Relaxed crystal structures

Li2BaSn (Fm-3m), relaxed in r2SCAN:
{"group": "Fm-3m", "cell": {"a": 7.447}, "sites": [["Sn", "4a", 0, 0, 0], ["Ba", "4b", 0.5, 0.5, 0.5], ["Li", "8c", 0.25, 0.25, 0.25]]}
